Relaxed crystal structures

OsP2 (Pnnm), relaxed in r2SCAN+rVV10:
{"group": "Pnnm", "cell": {"a": 5.095, "b": 5.9, "c": 2.933}, "sites": [["Os", "2a", 0, 0, 0], ["P", "4g", 0.163, 0.3727, 0]]}

RuP (Pnma), relaxed in r2SCAN+rVV10:
{"group": "Pnma", "cell": {"a": 5.515, "b": 3.174, "c": 6.109}, "sites": [["Ru", "4c", 0.0082, 0.25, 0.2063], ["P", "4c", 0.3103, 0.25, 0.9341]]}

RuPtP4 (P21), relaxed in r2SCAN+rVV10:
{"group": "P2_1", "cell": {"a": 5.774, "b": 5.817, "c": 5.894, "beta": 111.64}, "sites": [["Ru", "2a", 0.2739, 0.001, 0.0432], ["Pt", "2a", 0.7305, 0.9995, 0.463], ["P", "2a", 0.347, 0.3724, 0.9529], ["P", "2a", 0.6785, 0.6188, 0.5748], ["P", "2a", 0.1557, 0.6219, 0.1118], ["P", "2a", 0.837, 0.385, 0.3739]]}

RhP2 (P21/c), relaxed in r2SCAN+rVV10:
{"group": "P2_1/c", "cell": {"a": 5.753, "b": 5.799, "c": 5.846, "beta": 112.57}, "sites": [["Rh", "4e", 0.2721, 0.0016, 0.2897], ["P", "4e", 0.3343, 0.3773, 0.1873], ["P", "4e", 0.1603, 0.6202, 0.3668]]}
